Relaxed structures from a DFT study of La on Zr's site in a stack of orthorhombic Hf0.5Zr0.5O2 between W(001) electrodes

They can include metastable forms and reference structures, such as a clean host or a free molecule. Learned potentials proposed many of the starting structures, and made any amorphous part.

A periodic cell (Hf30LaO120W78Zr29), relaxed in r2SCAN:
258
Lattice="11.3919 0 0 0.3881 11.6729 0 0.2704 -0.4301 26.0584" pbc="T T T"
W 7.6 8.716 -0.002
W 10.85 2.379 0.095
W 3.88 3.298 0.114
W 8.283 4.21 0.076
W 10.168 6.921 0.051
W 9.482 11.434 0.057
W 8.664 1.976 1.442
W 10.538 4.678 1.446
W 2.793 10.007 1.443
W 7.236 10.921 1.442
W 11.263 0.162 1.468
W 4.239 1.094 1.512
W 1.688 2.876 1.483
W 6.121 3.768 1.462
W 3.579 5.519 1.529
W 7.982 6.482 1.489
W 0.978 7.372 1.472
W 5.434 8.293 1.501
W 9.804 9.141 1.457
W 2.067 0.614 3.103
W 6.472 1.527 3.068
W 10.883 2.428 3.103
W 3.899 3.317 3.143
W 8.326 4.225 3.117
W 1.322 5.1 3.076
W 5.771 6.016 3.095
W 10.167 6.912 3.113
W 3.196 7.784 3.068
W 7.608 8.698 3.11
W 0.629 9.584 3.107
W 5.013 10.484 3.064
W 9.456 11.381 3.089
W 7.239 10.953 4.538
W 11.283 0.169 4.61
W 4.272 1.061 4.6
W 8.689 1.98 4.594
W 1.71 2.861 4.612
W 6.117 3.772 4.603
W 10.503 4.675 4.622
W 3.535 5.551 4.649
W 0.981 7.343 4.632
W 2.831 10.037 4.602
W 7.965 6.476 4.659
W 5.399 8.238 4.652
W 9.832 9.141 4.651
W 6.516 1.574 6.213
W 10.889 2.429 6.2
W 1.281 5.041 6.217
W 5.748 5.952 6.203
W 3.165 7.787 6.211
W 7.632 8.777 6.245
W 0.68 9.609 6.239
W 5.02 10.445 6.194
W 9.456 11.375 6.18
W 2.076 0.595 6.28
W 3.906 3.329 6.27
W 8.267 4.227 6.275
W 10.152 6.885 6.298
W 7.229 11.036 7.477
W 4.331 1.067 7.585
W 11.138 0.139 7.686
W 8.915 1.96 7.692
W 1.696 2.855 7.668
W 6.044 3.792 7.731
W 10.359 4.638 7.738
W 0.986 7.309 7.693
W 2.93 9.977 7.703
W 3.439 5.573 7.823
W 7.895 6.798 7.818
W 5.387 7.871 7.824
W 10.134 9.126 7.894
O 9.877 0.974 9.329
O 1.925 6.157 9.264
O 4.416 6.855 9.291
O 7.105 11.053 9.374
O 4.398 0.973 9.588
O 0.874 2.427 9.618
Hf 2.357 0.72 9.742
O 6.062 3.376 9.706
O 10.961 4.779 9.733
O 3.167 10.322 9.666
O 9.673 9.725 9.781
Hf 7.731 9.161 9.931
Hf 6.364 1.303 10.209
Hf 9.114 5.952 10.203
Hf 10.25 2.814 10.33
Hf 1.73 4.27 10.271
Hf 5.486 5.262 10.344
Hf 4.261 8.776 10.39
Hf 11.036 11.108 10.541
Hf 0.933 7.472 10.559
O 3.574 4.635 11.197
O 6.072 9.162 11.246
O 7.965 2.205 11.347
O 1.144 -0.088 11.38
O 2.61 2.132 11.422
O 7.362 5.85 11.42
O 10.521 6.893 11.399
O 11.798 9.248 11.408
O 9.374 4.331 11.557
O 2.655 8.101 11.568
O 7.479 11.433 11.601
O 4.934 6.907 11.668
O 10.428 1.308 11.807
O 8.338 8.333 11.812
O 0.434 3.526 11.884
O 1.408 5.871 11.863
O 5.261 1.359 12.03
O 3.966 10.344 12.063
O 5.746 4.127 12.205
O 9.96 10.656 12.28
Zr 8.522 0.661 12.742
Zr 0.974 1.664 12.704
Zr 4.127 2.921 12.65
Zr 7.67 3.953 12.718
Zr 6.597 7.556 12.724
Zr 2.093 9.948 12.72
Zr 5.788 10.997 12.717
Zr 3.31 6.275 12.768
Zr 10.126 8.685 12.766
Zr 11.017 5.18 12.866
O 3.43 4.579 13.915
O 5.963 9.229 13.915
O 1.078 -0.068 13.955
O 2.626 2.095 13.998
O 7.962 2.311 13.989
O 9.469 4.456 14.047
O 10.424 6.938 13.963
O 0.567 9.088 14.004
O 5.015 6.751 14.115
O 7.493 11.417 14.077
O 11.54 2.652 14.439
O 2.561 7.298 14.415
O 7.778 7.565 14.447
O 4.626 0.217 14.476
O 7.066 5.023 14.463
O 9.767 0.596 14.567
O 5.257 2.903 14.579
O 0.807 5.243 14.572
O 9.528 9.523 14.622
O 3.196 9.868 14.582
Hf 2.752 0.207 15.305
Hf 6.336 1.32 15.259
Hf 9.675 2.568 15.289
Hf 1.889 3.637 15.324
Hf 5.156 4.896 15.29
Hf 8.761 6.009 15.306
Hf 0.689 7.276 15.314
Hf 4.278 8.32 15.323
Hf 7.605 9.579 15.278
Hf 11.208 10.681 15.254
O 2.337 1.868 16.504
O 7.867 2.075 16.534
O 3.347 4.564 16.47
O 10.32 6.742 16.47
O 5.812 9.092 16.517
O 1.316 11.371 16.535
O 9.403 4.26 16.551
O 11.831 8.915 16.616
O 7.424 11.184 16.564
O 4.956 6.598 16.657
O 5.268 1.152 16.918
O 10.29 1.664 17.041
O 5.949 4.031 16.99
O 3.131 8.327 17.043
O 8.233 8.62 17.032
O 10.095 10.694 17.005
O 0.727 3.67 17.061
O 7.684 6.041 17.097
O 1.334 6.353 17.109
O 3.733 10.971 17.089
Zr 8.591 0.512 17.789
Zr 7.735 3.991 17.841
Zr 11.009 5.195 17.781
Zr 10.083 8.7 17.82
Zr 5.659 10.968 17.799
Zr 0.741 1.582 17.874
Zr 3.223 6.328 17.898
Zr 6.527 7.544 17.871
Zr 2.033 9.861 17.882
La 4.154 2.76 17.985
O 10.395 6.978 18.971
O 7.021 -0.178 19.082
O 1.062 -0.087 19.121
O 9.487 4.481 19.126
O 5.924 9.341 19.128
O 7.895 2.321 19.168
O 3.513 4.749 19.226
O 2.374 2.08 19.265
O 5.058 6.915 19.288
O 0.535 9.163 19.335
O 9.451 9.795 19.449
O 4.622 0.439 19.515
O 9.745 0.632 19.506
O 11.418 2.691 19.564
O 7.011 4.989 19.627
O 0.821 5.281 19.58
O 7.828 7.686 19.567
O 3.326 9.902 19.593
O 2.618 7.372 19.671
O 5.224 2.953 20.191
Hf 0.645 7.244 20.242
Hf 7.595 9.68 20.241
Hf 8.811 6.098 20.315
Hf 2.77 0.133 20.401
Hf 9.593 2.583 20.4
Hf 1.739 3.663 20.413
Hf 6.45 1.307 20.482
Hf 5.149 5.092 20.472
Hf 11.118 10.781 20.522
Hf 4.305 8.426 20.604
O 10.366 6.732 21.445
O 7.578 11.21 21.594
O 2.532 1.843 21.712
O 9.443 4.35 21.728
O 3.219 4.508 21.738
O 6.2 8.972 21.738
O 1.462 11.251 21.683
O 7.893 2.25 21.807
O 10.279 1.081 21.875
O 4.83 6.618 21.927
O 10.457 9.582 21.927
O 7.626 6.296 21.995
O 1.265 6.493 22.03
O 0.539 3.449 22.065
O 4.109 10.788 22.052
O 5.273 1.135 22.164
O 5.753 4.15 22.277
O 3.057 8.321 22.263
Zr 4.233 2.804 22.448
Zr 0.78 1.366 22.77
Zr 7.627 4.364 22.785
Zr 11.144 5.34 22.782
Zr 3.02 6.324 23.019
Zr 6.037 10.931 22.978
Zr 6.396 7.462 23.365
Zr 8.881 1.238 23.502
Zr 2.856 9.922 23.58
Zr 10.208 8.948 23.889
O 1.488 5.052 24.022
O 8.039 8.514 23.988
O 0.936 9.22 24.039
O 1.897 0.278 24.125
O 6.97 0.611 24.052
O 10.329 6.64 24.124
O 5.138 9.369 24.103
O 9.793 11.012 24.105
O 10.847 1.888 24.23
O 8.519 3.249 24.239
O 6.793 5.567 24.243
O 3.866 2.995 24.31
W 6.532 0.754 25.946
W 1.766 5.009 25.908
W 5.131 10.172 25.939
W 2.424 0.089 26.042
W 6.014 5.805 26.018
W 3.627 7.085 25.99
W 0.923 9.169 26.047

A periodic cell (Hf30LaO120W78Zr29), relaxed in HSE06:
258
Lattice="11.3919 0 0 0.3881 11.6729 0 0.2704 -0.4301 26.0584" pbc="T T T"
W 10.21 6.962 0.045
W 7.595 8.694 0
W 10.86 2.396 0.099
W 3.884 3.308 0.11
W 8.258 4.21 0.073
W 9.493 11.454 0.052
W 8.676 1.99 1.436
W 10.544 4.704 1.443
W 2.797 10.035 1.429
W 7.243 10.932 1.438
W 11.272 0.185 1.468
W 4.245 1.103 1.504
W 1.698 2.892 1.484
W 6.123 3.776 1.465
W 3.592 5.536 1.521
W 7.995 6.493 1.486
W 1 7.388 1.472
W 5.441 8.297 1.509
W 9.81 9.153 1.457
W 2.078 0.626 3.105
W 6.477 1.537 3.068
W 10.892 2.444 3.103
W 3.904 3.329 3.144
W 8.336 4.236 3.121
W 1.33 5.113 3.075
W 5.785 6.024 3.098
W 10.18 6.926 3.113
W 3.207 7.795 3.072
W 7.614 8.707 3.112
W 0.643 9.6 3.111
W 5.021 10.493 3.067
W 9.464 11.393 3.09
W 7.252 10.966 4.526
W 11.292 0.183 4.6
W 4.282 1.073 4.591
W 8.701 1.997 4.588
W 1.721 2.878 4.599
W 6.129 3.78 4.591
W 10.514 4.693 4.616
W 3.547 5.562 4.635
W 0.996 7.358 4.623
W 5.41 8.25 4.647
W 9.844 9.156 4.644
W 2.841 10.05 4.591
W 7.98 6.489 4.653
W 6.518 1.577 6.212
W 10.908 2.443 6.191
W 1.293 5.053 6.209
W 5.763 5.961 6.195
W 3.177 7.804 6.207
W 7.639 8.794 6.232
W 0.688 9.623 6.232
W 5.034 10.451 6.193
W 9.464 11.39 6.174
W 2.089 0.608 6.274
W 3.914 3.344 6.268
W 8.276 4.241 6.273
W 10.168 6.902 6.302
W 7.241 11.038 7.479
W 4.336 1.071 7.576
W 11.121 0.145 7.675
W 8.966 1.984 7.688
W 1.713 2.873 7.653
W 6.047 3.801 7.724
W 10.362 4.642 7.736
W 1.02 7.326 7.676
W 2.951 9.983 7.701
W 3.449 5.578 7.82
W 7.904 6.837 7.813
W 5.401 7.853 7.825
W 10.167 9.143 7.902
O 9.914 0.992 9.329
O 1.922 6.199 9.253
O 4.428 6.853 9.289
O 7.154 11.069 9.372
O 4.398 0.994 9.567
O 0.934 2.459 9.619
O 6.086 3.38 9.69
O 10.972 4.797 9.734
O 3.191 10.336 9.661
Hf 2.369 0.719 9.751
O 9.688 9.706 9.785
Hf 7.741 9.156 9.943
Hf 6.355 1.307 10.233
Hf 1.731 4.33 10.245
Hf 9.106 5.92 10.204
Hf 10.315 2.818 10.321
Hf 5.467 5.244 10.349
Hf 4.248 8.771 10.389
Hf 11.035 11.105 10.547
Hf 0.913 7.493 10.557
O 3.556 4.623 11.225
O 6.066 9.143 11.238
O 1.134 -0.102 11.382
O 7.928 2.187 11.388
O 7.363 5.833 11.442
O 10.501 6.889 11.392
O 11.786 9.245 11.445
O 2.619 2.065 11.472
O 9.382 4.303 11.554
O 2.643 8.107 11.566
O 7.449 11.433 11.622
O 4.924 6.89 11.679
O 10.43 1.313 11.807
O 8.327 8.343 11.833
O 0.459 3.532 11.879
O 1.397 5.891 11.852
O 5.23 1.342 12.022
O 3.961 10.323 12.07
O 5.746 4.084 12.188
O 9.936 10.658 12.263
Zr 0.973 1.658 12.714
Zr 4.118 2.906 12.671
Zr 7.666 3.941 12.714
Zr 6.587 7.556 12.723
Zr 2.093 9.945 12.736
Zr 5.772 10.996 12.731
Zr 8.509 0.653 12.753
Zr 3.301 6.27 12.775
Zr 10.114 8.689 12.775
Zr 11.017 5.173 12.864
O 3.444 4.585 13.919
O 10.438 6.938 13.949
O 5.972 9.227 13.91
O 1.092 -0.068 13.953
O 2.61 2.11 14.021
O 7.97 2.31 14
O 9.465 4.465 14.04
O 0.556 9.103 14.018
O 5.004 6.757 14.118
O 7.481 11.425 14.086
O 11.529 2.653 14.43
O 7.056 5.013 14.449
O 2.551 7.303 14.402
O 7.772 7.558 14.438
O 4.615 0.219 14.466
O 9.766 0.59 14.559
O 5.254 2.895 14.573
O 0.811 5.24 14.55
O 9.518 9.525 14.611
O 3.194 9.867 14.58
Hf 2.749 0.202 15.321
Hf 6.33 1.317 15.273
Hf 9.674 2.558 15.297
Hf 1.874 3.636 15.335
Hf 5.155 4.889 15.296
Hf 8.745 6 15.304
Hf 0.682 7.272 15.316
Hf 4.264 8.314 15.333
Hf 7.598 9.572 15.285
Hf 11.198 10.678 15.269
O 2.318 1.861 16.525
O 3.346 4.545 16.476
O 10.316 6.721 16.462
O 5.811 9.075 16.519
O 1.318 11.351 16.536
O 7.867 2.053 16.551
O 9.38 4.251 16.553
O 11.809 8.907 16.631
O 7.404 11.18 16.573
O 4.936 6.591 16.663
O 5.225 1.134 16.906
O 10.289 1.633 17.044
O 5.949 4.002 16.99
O 3.103 8.311 17.04
O 8.23 8.599 17.029
O 10.068 10.68 17.009
O 0.691 3.658 17.052
O 7.657 6.028 17.088
O 1.329 6.328 17.098
O 3.731 10.936 17.09
Zr 8.587 0.504 17.805
Zr 7.726 3.985 17.848
Zr 10.996 5.19 17.777
Zr 10.069 8.696 17.828
Zr 5.651 10.967 17.803
Zr 0.733 1.579 17.888
Zr 3.211 6.319 17.898
Zr 6.52 7.534 17.87
Zr 2.029 9.856 17.889
La 4.143 2.754 17.99
O 10.388 6.972 18.96
O 7.012 -0.183 19.078
O 1.074 -0.095 19.099
O 9.479 4.479 19.12
O 5.914 9.332 19.119
O 7.895 2.316 19.174
O 3.508 4.746 19.218
O 2.364 2.081 19.275
O 5.05 6.907 19.281
O 0.524 9.156 19.336
O 4.615 0.431 19.506
O 9.731 0.618 19.526
O 9.435 9.776 19.455
O 11.411 2.679 19.57
O 7.007 4.981 19.618
O 0.814 5.271 19.557
O 7.812 7.674 19.559
O 3.314 9.898 19.607
O 2.611 7.366 19.658
O 5.21 2.946 20.181
Hf 0.639 7.227 20.232
Hf 7.573 9.669 20.238
Hf 8.804 6.087 20.315
Hf 2.76 0.132 20.41
Hf 9.588 2.57 20.42
Hf 1.729 3.662 20.42
Hf 6.442 1.302 20.485
Hf 5.142 5.084 20.466
Hf 11.107 10.754 20.535
Hf 4.298 8.413 20.604
O 10.377 6.7 21.431
O 7.527 11.201 21.58
O 2.525 1.851 21.728
O 9.429 4.35 21.737
O 3.23 4.501 21.734
O 6.187 8.963 21.74
O 1.436 11.302 21.654
O 7.89 2.241 21.82
O 10.268 1.109 21.909
O 4.82 6.612 21.922
O 10.478 9.574 21.947
O 7.619 6.285 21.993
O 1.276 6.457 22.005
O 0.535 3.455 22.074
O 4.087 10.786 22.08
O 5.252 1.138 22.157
O 5.76 4.132 22.258
O 3.053 8.313 22.276
Zr 4.23 2.807 22.448
Zr 0.78 1.362 22.778
Zr 7.617 4.366 22.786
Zr 11.151 5.346 22.787
Zr 3.022 6.328 23.008
Zr 6.018 10.948 22.983
Zr 6.408 7.465 23.37
Zr 8.886 1.251 23.533
Zr 2.884 9.895 23.62
Zr 10.224 8.958 23.94
O 6.972 0.607 24.039
O 1.507 5.077 24.022
O 8.052 8.48 24
O 1.888 0.237 24.122
O 10.361 6.655 24.118
O 0.954 9.231 24.06
O 5.164 9.38 24.109
O 9.782 11.019 24.112
O 10.861 1.888 24.244
O 8.515 3.265 24.244
O 6.766 5.565 24.223
O 3.901 3.001 24.309
W 6.527 0.734 25.929
W 1.778 5.037 25.901
W 5.151 10.183 25.939
W 2.436 0.109 26.038
W 6.029 5.821 26.011
W 3.657 7.1 25.994
W 0.894 9.185 26.056
